Relaxed structures from a DFT study of an O vacancy near the interface of amorphous ZrO2 on amorphous Al2O3

They can include metastable forms and reference structures, such as a clean host or a free molecule. Learned potentials proposed many of the starting structures, and made any amorphous part.

A periodic cell (Al104O315Zr80, charge -1, net moment 1 μB), relaxed in HSE06:
499
Lattice="11 11 0 -11 11 0 0 0 23.5601" pbc="T T T"
Al 3.277 7.122 0.114
O 0.705 15.507 0.148
Al 3.27 18.137 0.091
O 0.712 4.501 0.182
Zr 0.02 6.545 0.196
Zr 0.016 17.554 0.159
Zr 1.092 9.46 0.404
Zr -6.363 13.225 0.418
Zr 4.615 13.216 0.433
Zr 1.1 20.467 0.389
O -1.399 3.08 0.534
O -3.887 7.271 0.473
O 7.132 7.268 0.462
O -1.39 14.079 0.525
O 3.726 5.396 0.573
O 2.289 11.138 0.586
O -8.715 11.15 0.573
O 3.725 16.413 0.554
Zr -2.873 12.771 0.794
Zr 8.113 12.796 0.806
O -0.921 8.267 1.065
Zr -2.969 8.926 1.067
Zr 8.05 8.9 1.052
Zr -6.518 9.978 1.059
Zr 4.456 9.963 1.068
O -0.907 19.273 1.056
O 1.65 7.554 1.284
O 1.65 18.557 1.253
O -6.63 7.757 1.432
O -2.398 10.928 1.367
O 8.552 10.942 1.403
O 4.361 7.726 1.474
O -3.594 4.999 1.596
O -3.597 16.002 1.597
O 0.866 1.968 1.668
O 6.293 9.78 1.732
O 0.864 12.947 1.677
O -4.692 9.817 1.765
Zr 5.31 5.737 1.946
Zr -5.673 5.76 1.896
O -6.666 12.044 1.979
O 4.321 12.037 2
O -6.012 14.633 2.013
O 4.972 14.646 1.998
O -0.764 5.832 2.12
O -0.772 16.854 2.102
Zr 0.003 3.815 2.216
Zr 0.011 14.813 2.163
O 0.713 9.839 2.377
O 0.739 20.817 2.368
O -4.065 12.588 2.501
O 6.931 12.618 2.564
O 3.283 9.823 2.713
O -7.699 9.851 2.689
Zr -8.944 11.585 2.75
Zr 2.077 11.583 2.77
Zr -0.386 8.096 3.074
O 8.478 8.94 3.107
O -2.504 8.957 3.118
O 1.597 15.315 3.113
Zr -0.338 19.025 3.063
O 1.532 4.25 3.304
Zr 2.971 7.88 3.296
Zr 3.003 18.914 3.259
Zr -2.739 5.337 3.41
O 3.887 6.061 3.417
O -4.344 6.717 3.359
O 6.635 6.684 3.394
Zr 7.399 10.78 3.373
Zr -2.716 16.352 3.39
O 3.944 17.114 3.383
Zr -3.579 10.804 3.477
O -1.549 3.584 3.558
Zr -5.798 13.322 3.575
Zr 5.17 13.386 3.604
O -1.501 14.617 3.561
O 1.211 7.154 3.939
O 1.289 18.059 3.883
O -1.887 11.748 4.132
O -7.7 12.557 4.106
O 3.301 12.574 4.126
O 9.003 11.679 4.209
O -4.022 14.921 4.205
O 6.92 14.936 4.197
O -1.612 6.954 4.384
O -10.055 11.773 4.418
O -1.609 17.947 4.371
O -4.937 9.552 4.46
O 6.107 9.608 4.482
O 0.994 11.735 4.472
Zr 2.663 15.991 4.63
Zr 2.747 4.877 4.739
O -6.516 14.836 4.725
O 4.401 14.906 4.712
Zr -3.528 7.961 4.853
Zr 7.482 7.963 4.888
O -0.076 19.939 4.925
O -0.147 8.978 4.987
O -4.426 12.369 4.986
Zr -2.62 13.499 4.986
Zr 8.333 13.481 5.022
O -7.509 8.38 5.139
O 3.522 8.356 5.164
O 6.444 12.489 5.153
Zr 10.403 10.814 5.509
Zr -0.606 10.856 5.516
O -2.562 9.742 5.625
O -3.48 5.99 5.676
O 8.573 9.569 5.71
O 1.827 14.401 5.675
O -3.467 17.005 5.724
O 1.984 3.324 5.945
Zr -8.644 12.3 5.946
Zr -0.052 7.15 6.047
Zr 2.343 12.406 5.978
Zr -5.093 15.702 6.001
Zr 5.84 15.752 5.986
Zr -0.079 18.186 6.109
O -1.012 1.943 6.215
O 1.653 5.93 6.151
Zr -6.19 9.421 6.171
Zr 4.814 9.471 6.17
O 1.615 16.94 6.171
O -0.75 5.179 6.31
O -6.807 11.386 6.3
O 4.148 11.424 6.335
O -0.998 12.917 6.275
O -0.761 16.194 6.311
O 4.178 5.816 6.486
O 4.166 16.904 6.477
O -4.455 8.313 6.649
O -9.692 10.722 6.604
O -3.286 3.52 6.66
O 6.53 8.367 6.666
O -3.22 14.498 6.656
O 1.279 10.883 6.778
O -6.018 14.213 7.191
O 4.902 14.271 7.205
Zr 0.765 15.144 7.236
Zr 0.732 4.157 7.309
O 1.146 8.115 7.414
Zr -2.491 5.282 7.52
Zr 5.799 12.443 7.45
Zr -2.46 16.262 7.534
O 1.135 19.111 7.452
O -1.589 7.325 7.629
Zr -3.168 9.71 7.573
Zr 7.857 9.776 7.584
O -1.086 10.466 7.574
O 9.995 10.525 7.588
O 7.831 11.854 7.607
Zr -5.305 12.356 7.599
Zr 2.909 6.912 7.651
O -3.246 11.819 7.708
Zr 2.879 17.916 7.69
O -1.559 18.3 7.666
O 5.851 10.395 7.941
O 1.597 13.325 7.928
O -4.554 5.314 7.964
O 3.812 8.733 7.962
O -7.239 8.75 7.984
O -5.155 10.293 7.968
O -4.529 16.265 7.981
Zr -1.291 1.658 8.25
Zr -1.451 12.614 8.261
O -1.037 3.798 8.423
Zr 0.74 9.882 8.444
O -0.965 14.729 8.418
Zr 0.861 20.996 8.441
O 1.497 5.557 8.559
O 1.572 16.457 8.552
O -6.956 11.951 8.918
O 4.045 12.038 8.952
Zr -5.893 15.223 9.016
Zr 5.131 15.247 9.024
O 6.214 13.449 9.228
O -4.836 13.43 9.296
O 4.111 6.063 9.436
O 3.177 3.636 9.537
O -2.614 9.271 9.49
O 8.396 9.286 9.475
Zr 4.336 10.064 9.54
O -0.013 11.723 9.519
O 4.117 17.062 9.454
O 0.065 0.721 9.577
O -2.404 5.618 9.556
Zr -6.663 10.014 9.605
O -2.345 16.604 9.553
O 2.211 10.438 9.772
Zr -8.845 12.718 9.759
Zr 2.286 12.795 9.787
O 3.249 14.647 9.771
Zr -1.529 7.453 9.919
Zr -1.475 18.483 9.897
O 0.087 8.701 10.029
O -8.752 10.374 9.952
O 0.105 19.744 9.997
O -1.967 2.176 10.115
O -2.03 13.199 10.122
O -5.206 8.505 10.201
O 5.778 8.524 10.183
O 2.329 7.403 10.331
O 2.315 18.397 10.308
Zr 2.212 5.307 10.442
Zr 2.172 16.342 10.491
Zr -1.392 4.088 10.63
Zr -1.378 15.081 10.614
O 0.855 3.773 10.674
O 5.842 10.968 10.709
O 0.85 14.749 10.652
O -5.182 10.961 10.763
O -0.404 6.083 11.119
Zr -6.502 7.262 11.123
Zr 4.47 7.306 11.094
Zr 5.602 12.907 11.09
O -5.47 15.072 11.085
O 5.607 15.065 11.068
O -0.341 17.092 11.1
Zr -3.7 9.628 11.197
Zr 7.305 9.628 11.183
Zr -5.449 12.909 11.152
O 3.669 9.153 11.446
Zr -0.804 0.882 11.492
O -7.295 9.07 11.526
Zr -0.799 11.874 11.461
O 3.701 12.626 11.482
O -7.352 12.681 11.455
Zr 1.569 19.967 11.547
O -2.537 7.87 11.602
Zr 1.568 8.95 11.562
O -2.527 18.87 11.576
O 1.296 12.455 11.742
O 1.245 1.452 11.807
O -2.755 11.344 11.925
O 8.227 11.351 11.928
O -2.754 4.477 12.138
O -2.767 15.471 12.113
O 3.254 5.905 12.197
O -4.811 6.569 12.222
O 6.177 6.583 12.194
O 3.264 16.91 12.224
O -0.828 2.782 12.268
Al -4.469 4.837 12.286
O -0.038 10.122 12.283
O -0.813 13.753 12.255
Al -4.487 15.848 12.262
O -0.049 21.103 12.297
Al 0.882 3.207 12.384
Al 0.889 14.193 12.369
Al -0.219 6.293 12.877
Al -8.286 12.245 12.921
Al 2.728 12.228 12.927
O -4.535 13.11 12.94
O 6.454 13.11 12.921
Al -0.204 17.292 12.869
O 1.142 7.472 13.016
O 1.152 18.46 13.035
Al -3.43 7.359 13.125
Al -3.427 18.357 13.094
O -4.011 9.109 13.168
O 6.99 9.108 13.151
O 0.686 15.791 13.228
O 0.674 4.805 13.254
O -8.89 10.487 13.407
O 2.109 10.478 13.407
Al -2.889 12.344 13.503
Al 8.101 12.35 13.505
O 2.205 2.916 13.57
O 2.201 13.894 13.56
O -1.891 6.328 13.7
O -1.885 17.317 13.672
Al 2.754 6.584 13.802
O -6.76 11.66 13.814
O -1.172 11.761 13.841
O 9.822 11.768 13.837
Al 2.738 17.606 13.817
O 4.227 11.657 13.85
O -4.371 4.64 14.048
O -4.377 15.643 14.027
Al -2.586 4.568 14.136
O 3.56 8.189 14.126
Al -10.681 10.679 14.052
Al 0.317 10.677 14.055
Al -2.594 15.566 14.11
O -7.459 8.197 14.181
O -2.363 2.832 14.449
Al -7.427 10.027 14.426
Al 3.575 10.018 14.434
Al -5.378 12.529 14.412
Al 5.617 12.54 14.401
O -2.352 13.835 14.434
O 4.389 5.879 14.66
O -3.967 11.464 14.707
O 7.022 11.467 14.699
O 4.391 16.885 14.679
Al -4.142 9.69 14.838
Al 6.856 9.691 14.822
Al 1.508 4.086 14.86
O -4.221 7.342 14.915
O 6.784 7.337 14.893
Al 1.516 15.073 14.852
O 0.837 1.194 15.096
Al -0.791 2.124 15.088
O 0.841 12.186 15.096
Al -0.787 13.122 15.084
Al 4.914 7.547 15.178
Al -6.094 7.551 15.202
O 1.956 5.828 15.261
Al -5.588 15.632 15.293
Al 5.411 15.637 15.307
O 1.953 16.813 15.261
O -5.816 9.511 15.435
O 5.183 9.5 15.42
O -0.196 9.638 15.393
O -0.2 20.648 15.395
O -0.187 3.829 15.51
O -5.778 13.839 15.544
O 5.223 13.841 15.546
O -0.179 14.825 15.497
O -2.776 9.181 15.84
O 8.218 9.184 15.83
O -2.58 5.214 15.978
O -7.947 10.796 15.952
O 3.037 10.763 15.965
O -2.581 16.212 15.96
Al -2.803 7.312 16.094
Al -2.805 18.313 16.079
O 2.37 3.184 16.186
Al -8.827 12.33 16.232
Al 2.176 12.314 16.235
O 2.375 14.169 16.181
O -1.029 7.084 16.397
O -1.031 18.084 16.379
Al -1.683 10.42 16.542
Al 9.312 10.421 16.539
O -1.4 12.219 16.484
O 9.599 12.22 16.489
Al -0.779 5.184 16.624
Al -0.78 16.181 16.607
Al 0.05 8.459 16.687
Al 0.044 19.461 16.68
O 4.337 7.379 16.845
O -6.664 7.381 16.869
Al 2.228 6.237 17
Al 2.222 17.231 16.998
O -5.161 15.884 17.056
O 5.839 15.885 17.068
Al -6.653 10.309 17.165
Al 4.339 10.304 17.174
O 1.616 7.912 17.349
Al -5.519 13.434 17.314
Al 5.481 13.43 17.315
O 1.611 18.91 17.339
O -5.736 11.763 17.397
O 5.255 11.76 17.397
Al -3.375 4.657 17.513
O -3.771 13.85 17.529
O 7.227 13.85 17.534
Al -3.372 15.656 17.498
O 0.683 16.495 17.548
O 0.69 5.499 17.557
O -3.645 7.153 17.685
Al -2.517 12.651 17.742
Al 8.481 12.652 17.748
O -3.647 18.156 17.671
O -0.646 9.709 17.813
O -2.983 10.968 17.82
O 8.009 10.972 17.818
O -0.656 20.706 17.812
O -8.557 12.534 17.943
O 2.447 12.524 17.945
Al 2.507 3.376 17.975
Al -5.382 7.636 18.014
Al 5.617 7.634 17.997
Al 2.509 14.366 17.972
O -1.444 4.367 18.12
O 3.167 5.176 18.072
O -1.449 15.359 18.102
O 3.164 16.17 18.069
O -5.449 9.365 18.198
O 5.55 9.362 18.193
O -8.027 10.063 18.39
O 2.976 10.055 18.408
Al 4.877 4.985 18.626
O -6.623 14.166 18.579
O 4.377 14.164 18.584
Al 4.872 15.983 18.63
Al 2.122 8.645 18.89
Al -4.09 10.211 18.916
Al 6.905 10.213 18.916
Al 2.126 19.65 18.874
O 1.134 14.535 19.143
O 1.136 3.542 19.152
Al 0.114 5.046 19.24
Al 0.114 16.041 19.227
O -3.412 16.106 19.24
O -1.905 2.051 19.32
O -3.411 5.106 19.255
O -1.894 13.045 19.312
O -5.708 6.581 19.363
O 5.293 6.588 19.352
Al -0.325 10.368 19.429
Al -8.342 11.495 19.446
Al -0.326 21.372 19.424
Al -2.998 6.934 19.464
Al 2.658 11.49 19.456
Al -3.002 17.935 19.451
O -1.267 6.815 19.681
O -3.335 8.818 19.711
O 7.669 8.822 19.705
O -1.269 17.812 19.657
Al -2.218 3.825 19.781
O 0.655 8.966 19.842
O -10.166 11.624 19.76
O 0.836 11.62 19.762
Al -2.218 14.822 19.764
O 0.658 19.97 19.828
O 1.111 6.22 20.193
O 3.019 7.912 20.192
O 1.113 17.22 20.173
O 3.022 18.915 20.175
O -4.326 11.406 20.273
O 6.669 11.405 20.28
Al 0.972 2.303 20.401
Al 0.97 13.299 20.398
O -5.696 15.434 20.442
O -8.276 12.993 20.466
O 2.723 12.992 20.467
O 5.307 15.428 20.453
Al -0.002 7.533 20.624
O -1.574 10.776 20.572
O 9.424 10.786 20.567
Al -7.055 14.212 20.584
Al 3.945 14.207 20.587
Al -0.003 18.532 20.596
Al -2.766 12.268 20.701
Al 8.225 12.273 20.711
O -0.78 15.212 20.742
O -0.78 4.212 20.758
O -7.281 10.623 20.759
O 3.712 10.618 20.777
Al 2.676 6.301 21.034
O -3.215 14.023 21.021
O 7.782 14.026 21.04
Al 2.676 17.303 21.017
Al -5.308 6.071 21.177
Al 5.694 6.074 21.171
O -3.754 6.938 21.175
O -3.754 17.941 21.163
O 2.957 4.518 21.364
Al -3.772 8.672 21.419
Al 7.231 8.674 21.412
Al -7.061 8.869 21.392
Al 3.941 8.863 21.406
Al -5.755 11.268 21.439
O 2.956 15.518 21.355
Al 5.241 11.263 21.453
O -5.966 13.217 21.594
O 5.029 13.212 21.606
O 5.644 9.349 21.682
O -5.359 9.351 21.681
Al -4.652 14.453 21.837
O -6.702 6.945 21.938
O 4.302 6.94 21.948
Al 6.34 14.453 21.85
O 0.436 2.413 22.114
O 0.43 13.405 22.108
O 0.051 8.041 22.327
Al -1.505 10.627 22.328
Al 9.496 10.634 22.318
O 0.031 19.038 22.297
O -2.557 12.02 22.468
O 8.44 12.022 22.484
Al -0.677 3.846 22.581
O -4.64 5.062 22.594
O -2.626 9.294 22.598
O 8.377 9.302 22.592
Al -0.681 14.843 22.562
O -4.637 16.061 22.578
O 1.935 6.338 22.688
O 1.93 17.345 22.666
O -1.602 5.49 22.968
O -1.61 16.482 22.956
Al 2.473 4.537 23.132
O -7.897 8.926 23.055
O 3.114 8.912 23.081
O 0.039 10.938 23.071
Al 2.471 15.542 23.123
O 0.028 21.94 23.076
O -5.93 11.333 23.218
O 5.055 11.323 23.233
O 2.763 2.769 23.447
O 2.751 13.77 23.448
Al 1.256 1.545 23.504
Al -3.279 5.71 23.522
Al 1.246 12.528 23.505
O -4.438 13.692 23.489
O 6.546 13.685 23.505
Al -3.285 16.696 23.519

A periodic cell (Al104O315Zr80, charge -2), relaxed in HSE06:
499
Lattice="11 11 0 -11 11 0 0 0 23.5601" pbc="T T T"
Al 3.272 7.122 0.131
O 0.704 15.511 0.146
Al 3.262 18.142 0.104
O 0.714 4.501 0.185
Zr 0.019 6.545 0.201
Zr 0.01 17.562 0.155
O 7.147 7.29 0.434
Zr 1.09 9.461 0.405
Zr -6.361 13.225 0.428
Zr 4.618 13.207 0.43
Zr 1.099 20.477 0.419
O -1.397 3.08 0.543
O -3.885 7.276 0.462
O -1.39 14.079 0.528
O 3.722 5.393 0.581
O 2.287 11.136 0.585
O -8.712 11.152 0.588
O 3.721 16.417 0.558
Zr -2.872 12.771 0.797
Zr 8.114 12.788 0.81
O -0.926 8.267 1.062
Zr -2.974 8.93 1.067
Zr 8.046 8.922 1.056
Zr -6.525 9.98 1.071
Zr 4.457 9.96 1.087
O -0.906 19.285 1.054
O 1.645 7.556 1.286
O -2.387 10.926 1.346
O 1.645 18.558 1.258
O -6.632 7.757 1.444
O 8.567 10.942 1.389
O 4.357 7.717 1.494
O -3.601 5.005 1.595
O -3.611 16.016 1.594
O 0.876 1.978 1.672
O 6.292 9.795 1.747
O 0.87 12.954 1.677
O -4.693 9.821 1.771
Zr -5.679 5.759 1.903
Zr 5.291 5.72 1.97
O -6.672 12.043 1.988
O 4.302 12.03 1.996
O -6.02 14.623 2.024
O 4.967 14.64 1.994
O -0.759 5.836 2.118
O -0.772 16.858 2.097
Zr 0.007 3.814 2.224
Zr 0.018 14.822 2.164
O 0.701 9.849 2.37
O 0.733 20.825 2.385
O -4.068 12.576 2.494
O 6.903 12.595 2.529
O -7.706 9.848 2.7
O 3.272 9.813 2.73
Zr -8.937 11.603 2.785
Zr 2.079 11.584 2.771
Zr -0.39 8.105 3.071
O 8.469 8.943 3.105
O -2.502 8.961 3.116
O 1.598 15.329 3.118
Zr -0.354 19.026 3.063
O 1.534 4.239 3.321
Zr 2.977 7.871 3.331
Zr 3.005 18.918 3.286
Zr -2.743 5.345 3.409
O 3.874 6.045 3.439
O -4.346 6.727 3.353
O 6.621 6.682 3.4
Zr 7.4 10.788 3.427
Zr -2.719 16.352 3.388
O 3.943 17.11 3.391
Zr -3.575 10.803 3.492
O -1.546 3.606 3.561
Zr -5.8 13.297 3.592
Zr 5.178 13.373 3.594
O -1.495 14.622 3.558
O 1.202 7.169 3.944
O 1.279 18.09 3.912
O 9.034 11.736 4.131
O -1.874 11.75 4.123
O 3.31 12.566 4.127
O -7.664 12.514 4.155
O -4.014 14.915 4.201
O 6.916 14.933 4.183
O -1.611 6.958 4.381
O -10.07 11.831 4.405
O -1.629 17.939 4.351
O -4.933 9.553 4.471
O 6.067 9.573 4.467
O 1.003 11.735 4.473
Zr 2.684 15.973 4.644
O -6.504 14.822 4.729
O 4.412 14.887 4.718
Zr 2.749 4.831 4.769
Zr -3.526 7.964 4.854
Zr 7.477 7.962 4.877
O -0.147 19.934 4.92
O -0.149 8.984 4.984
O -4.405 12.359 4.979
Zr -2.606 13.5 4.983
Zr 8.343 13.492 5.013
O 6.485 12.435 5.089
O 3.519 8.329 5.207
O -7.487 8.379 5.155
Zr 10.393 10.842 5.472
Zr -0.598 10.858 5.515
O 8.498 9.686 5.638
O -2.561 9.753 5.622
O -3.479 5.989 5.663
O 1.831 14.386 5.671
O -3.467 17.006 5.715
O 1.978 3.302 5.987
Zr -0.043 7.148 6.041
Zr -8.653 12.261 6.029
Zr 2.358 12.399 5.982
Zr -5.075 15.687 5.998
Zr 5.848 15.747 5.988
O 1.668 5.932 6.144
Zr -0.041 18.201 6.104
O -1.033 1.952 6.203
Zr -6.174 9.42 6.205
Zr 4.831 9.467 6.18
O 1.637 16.92 6.169
O -0.741 5.19 6.322
O 4.168 11.422 6.336
O -0.985 12.918 6.271
O -0.745 16.21 6.313
O -6.785 11.372 6.366
O 4.186 5.787 6.499
O -9.717 10.642 6.478
O 4.176 16.895 6.477
O -3.305 3.531 6.647
O -3.198 14.509 6.646
O -4.437 8.306 6.657
O 6.558 8.374 6.667
O 1.295 10.879 6.776
O -5.987 14.194 7.184
O 4.909 14.261 7.21
Zr 0.772 15.143 7.231
Zr 0.73 4.156 7.348
O 1.151 8.118 7.404
O 1.176 19.101 7.427
Zr -2.49 5.292 7.525
Zr 5.803 12.437 7.483
Zr -2.447 16.283 7.522
Zr 2.918 6.914 7.632
O -1.599 7.343 7.625
Zr -3.141 9.695 7.582
Zr 7.881 9.806 7.565
O -1.066 10.463 7.573
O 10.004 10.554 7.55
O 7.822 11.871 7.613
Zr -5.273 12.347 7.636
O -1.559 18.338 7.635
O -3.219 11.814 7.717
Zr 2.882 17.919 7.7
O 5.862 10.386 7.949
O 1.607 13.322 7.927
O -4.552 5.314 7.967
O 3.819 8.731 7.972
O -7.225 8.757 8.004
O -5.114 10.276 8
O -4.517 16.269 7.973
Zr -1.261 1.672 8.254
Zr -1.429 12.615 8.261
O -1.072 3.823 8.42
Zr 0.754 9.877 8.444
Zr -10.076 10.09 8.394
O -0.956 14.73 8.411
O 1.483 5.595 8.566
O 1.579 16.448 8.55
O -6.83 11.972 9.023
O 4.056 12.036 8.953
Zr -5.893 15.233 8.996
Zr 5.132 15.246 9.027
O 6.219 13.451 9.244
O -4.776 13.474 9.296
O 4.117 6.071 9.431
O 3.159 3.635 9.456
O -2.593 9.279 9.506
O 8.41 9.31 9.467
Zr 4.345 10.059 9.55
O 0.008 11.722 9.518
O -2.312 16.625 9.533
O 4.126 17.052 9.457
O 0.062 0.693 9.577
O -2.41 5.634 9.562
Zr -6.64 10.003 9.643
Zr -8.86 12.675 9.697
O 2.223 10.437 9.777
Zr 2.29 12.795 9.789
O 3.253 14.642 9.776
Zr -1.525 7.456 9.929
Zr -1.442 18.521 9.872
O 0.101 8.7 10.028
O -8.712 10.387 10.022
O 0.131 19.75 9.978
O -1.95 2.18 10.114
O -2.001 13.199 10.12
O -5.188 8.496 10.21
O 5.784 8.525 10.191
O 2.327 18.391 10.288
Zr 2.232 5.298 10.426
O 2.337 7.4 10.355
Zr 2.171 16.348 10.492
Zr -1.391 4.097 10.634
O 0.852 14.746 10.649
Zr -1.37 15.095 10.603
O 0.848 3.809 10.684
O 5.846 10.97 10.713
O -5.186 10.938 10.845
O -0.422 6.096 11.134
Zr -6.489 7.246 11.13
Zr 4.472 7.304 11.099
Zr -5.492 12.905 11.101
Zr 5.604 12.908 11.103
O -5.508 15.086 11.074
O 5.607 15.067 11.075
O -0.322 17.094 11.091
Zr -3.685 9.625 11.212
Zr 7.32 9.633 11.174
Zr -0.798 0.887 11.488
O -7.276 9.034 11.549
O 3.678 9.155 11.454
Zr -0.79 11.881 11.458
O 3.704 12.62 11.486
O -7.384 12.721 11.457
Zr 1.565 19.983 11.509
O -2.532 7.868 11.616
Zr 1.575 8.948 11.565
O -2.514 18.876 11.559
O 1.3 12.457 11.746
O 1.224 1.459 11.803
O -2.737 11.342 11.919
O 8.222 11.361 11.929
O -2.754 4.48 12.147
O -2.776 15.471 12.093
O 3.253 5.898 12.2
O -4.804 6.567 12.236
O 6.182 6.578 12.189
Al -4.5 15.836 12.248
O 3.263 16.911 12.228
O -0.835 2.793 12.271
Al -4.468 4.835 12.295
O -0.034 10.122 12.283
O -0.81 13.76 12.258
O -0.058 21.1 12.295
Al 0.877 3.213 12.381
Al 0.891 14.196 12.368
Al -0.22 6.297 12.887
Al 2.729 12.228 12.931
Al -8.301 12.25 12.909
O -4.547 13.109 12.897
O 6.452 13.116 12.932
Al -0.195 17.298 12.859
O 1.143 7.474 13.027
O 1.156 18.462 13.037
Al -3.426 7.357 13.138
O 7.002 9.105 13.144
Al -3.417 18.354 13.073
O -3.997 9.107 13.184
O 0.69 15.794 13.226
O 0.664 4.808 13.27
O -8.898 10.496 13.408
O 2.111 10.478 13.41
Al -2.896 12.352 13.481
Al 8.102 12.351 13.505
O 2.189 2.916 13.576
O 2.203 13.895 13.561
O -1.891 6.329 13.716
O -1.884 17.314 13.657
Al 2.749 6.582 13.801
O -6.771 11.663 13.803
O -1.176 11.763 13.839
O 9.821 11.769 13.84
Al 2.723 17.622 13.813
O 4.227 11.66 13.859
O -4.383 15.636 14.015
Al 0.315 21.677 14.044
O -4.369 4.639 14.056
Al -2.584 4.567 14.14
O 3.561 8.187 14.126
Al 0.313 10.677 14.052
Al -2.598 15.567 14.091
O -7.468 8.203 14.201
Al -7.434 10.034 14.421
Al 3.576 10.016 14.435
Al -5.384 12.54 14.372
Al 5.618 12.539 14.41
O -2.359 13.838 14.422
O -2.365 2.832 14.456
O 4.388 5.876 14.662
O -3.976 11.477 14.691
O 7.023 11.463 14.699
O 4.389 16.888 14.683
Al -4.144 9.705 14.842
Al 6.859 9.686 14.815
Al 1.517 15.075 14.849
Al 1.5 4.086 14.861
O -4.225 7.336 14.927
O 6.785 7.338 14.887
O 0.831 1.192 15.106
Al -0.792 2.122 15.091
O 0.84 12.184 15.094
Al -0.792 13.123 15.074
Al 4.917 7.543 15.174
Al -6.099 7.553 15.207
O 1.955 5.829 15.266
Al -5.589 15.626 15.286
Al 5.41 15.642 15.309
O 1.951 16.813 15.262
O -5.814 9.517 15.441
O 5.185 9.499 15.416
O -0.199 9.639 15.394
O -0.203 20.648 15.394
O -0.191 3.827 15.522
O -5.778 13.831 15.535
O 5.222 13.846 15.549
O -0.181 14.823 15.492
O -2.781 9.187 15.844
O 8.217 9.183 15.83
O -2.58 5.212 15.988
O -7.941 10.803 15.953
O 3.034 10.757 15.967
O -2.584 16.213 15.951
Al -2.806 7.315 16.098
Al -2.807 18.311 16.072
O 2.369 3.188 16.188
Al -8.828 12.333 16.23
Al 2.174 12.311 16.233
O 2.371 14.167 16.181
O -1.032 7.088 16.405
O -1.032 18.083 16.374
Al -1.681 10.422 16.541
Al 9.311 10.421 16.536
O -1.402 12.222 16.479
O 9.593 12.219 16.491
Al -0.781 5.184 16.631
Al -0.782 16.179 16.6
Al 0.049 8.462 16.689
Al 0.042 19.46 16.677
O 4.34 7.385 16.844
O -6.668 7.38 16.875
Al 2.225 6.237 17.002
O -5.161 15.883 17.048
Al 2.219 17.231 16.996
O 5.836 15.884 17.073
Al -6.651 10.309 17.163
Al 4.341 10.303 17.173
Al -5.52 13.426 17.307
Al 5.478 13.434 17.315
O 1.607 18.909 17.34
O 1.616 7.914 17.352
O -5.732 11.757 17.426
O 5.248 11.764 17.385
Al -3.379 4.659 17.518
O -3.773 13.847 17.522
O 7.224 13.851 17.54
Al -3.372 15.651 17.488
O 0.679 16.494 17.545
O 0.688 5.502 17.563
O -3.647 7.153 17.69
Al -2.517 12.653 17.739
Al 8.478 12.65 17.75
O -3.646 18.158 17.667
O -0.645 9.713 17.814
O -2.983 10.97 17.82
O 8.007 10.97 17.82
O -0.658 20.706 17.811
O -8.557 12.534 17.942
O 2.442 12.521 17.945
Al 2.509 3.376 17.976
Al -5.384 7.633 18.017
Al 5.619 7.637 17.995
Al 2.504 14.364 17.971
O -1.441 4.369 18.13
O 3.167 5.179 18.074
O -1.455 15.353 18.092
O 3.159 16.167 18.068
O -5.452 9.361 18.2
O 5.554 9.365 18.195
O -8.028 10.062 18.39
O 2.979 10.055 18.412
Al 4.879 4.984 18.621
O -6.622 14.168 18.572
O 4.372 14.162 18.585
Al 4.865 15.982 18.633
Al 2.123 8.646 18.893
Al -4.097 10.217 18.913
Al 6.913 10.206 18.923
Al 2.125 19.649 18.874
O 1.129 14.535 19.142
O 1.139 3.542 19.155
Al 0.115 5.044 19.245
Al 0.109 16.045 19.226
O -3.415 16.104 19.231
O -1.902 2.05 19.32
O -3.411 5.108 19.259
O 5.295 6.588 19.348
O -1.895 13.044 19.309
O -5.715 6.579 19.364
Al -0.327 10.368 19.433
Al -8.339 11.495 19.445
Al -3 17.93 19.445
Al -0.325 21.373 19.423
Al -2.998 6.938 19.467
Al 2.656 11.489 19.458
O -1.264 17.798 19.644
O -1.268 6.819 19.688
O -3.337 8.824 19.71
O 7.679 8.816 19.708
Al -2.218 3.825 19.783
O 0.654 8.966 19.842
O -10.163 11.623 19.762
O 0.834 11.619 19.764
Al -2.222 14.822 19.759
O 0.655 19.967 19.825
O 1.111 6.218 20.2
O 3.017 7.911 20.196
O 1.115 17.218 20.171
O 3.018 18.919 20.18
O -4.328 11.407 20.276
O 6.671 11.403 20.281
Al 0.975 2.302 20.406
Al 0.966 13.301 20.399
O -5.699 15.435 20.438
O -8.273 12.994 20.464
O 2.719 12.992 20.467
O 5.302 15.426 20.453
Al -0.001 7.533 20.629
O -1.574 10.779 20.576
O 9.427 10.788 20.567
Al -7.054 14.213 20.586
Al 3.942 14.207 20.591
Al -0.007 18.528 20.59
Al -2.768 12.268 20.699
Al 8.227 12.273 20.71
O -0.785 15.211 20.739
O -0.78 4.207 20.763
O -7.284 10.624 20.762
O 3.709 10.616 20.782
Al 2.677 6.301 21.041
O -3.221 14.024 21.014
O 7.774 14.024 21.031
Al 2.676 17.307 21.022
Al -5.31 6.071 21.178
Al 5.693 6.073 21.168
O -3.759 6.942 21.172
O -3.75 17.934 21.155
O 2.958 4.517 21.367
Al -3.774 8.676 21.418
Al 7.237 8.665 21.419
Al -7.064 8.87 21.4
Al 3.943 8.858 21.413
Al -5.757 11.268 21.444
O 2.954 15.52 21.358
Al 5.242 11.256 21.455
O -5.966 13.217 21.596
O 5.026 13.208 21.605
O 5.647 9.343 21.671
O -5.361 9.354 21.681
Al -4.652 14.452 21.84
Al 6.338 14.451 21.849
O -6.703 6.946 21.94
O 4.303 6.937 21.948
O 0.442 2.412 22.119
O 0.43 13.409 22.109
O 0.055 8.043 22.329
Al -1.509 10.634 22.336
Al 9.502 10.639 22.32
O 0.012 19.027 22.288
O -2.558 12.029 22.466
O 8.451 12.032 22.48
Al -0.675 3.843 22.589
O -4.638 5.061 22.589
O -2.629 9.298 22.595
O 8.377 9.313 22.588
Al -0.684 14.846 22.565
O -4.639 16.061 22.574
O 1.937 6.338 22.694
O 1.929 17.35 22.669
O -1.603 5.488 22.969
O -1.615 16.479 22.956
Al 2.473 4.535 23.135
O -7.895 8.928 23.065
O 3.122 8.908 23.09
O 0.041 10.942 23.067
Al 2.471 15.544 23.126
O 0.037 21.939 23.075
O -5.932 11.332 23.224
O 5.056 11.312 23.235
O 2.769 2.769 23.448
O 2.755 13.77 23.446
Al 1.264 1.545 23.513
Al -3.281 5.712 23.521
Al 1.246 12.529 23.506
O -4.437 13.694 23.492
O 6.546 13.683 23.499
Al -3.291 16.707 23.517
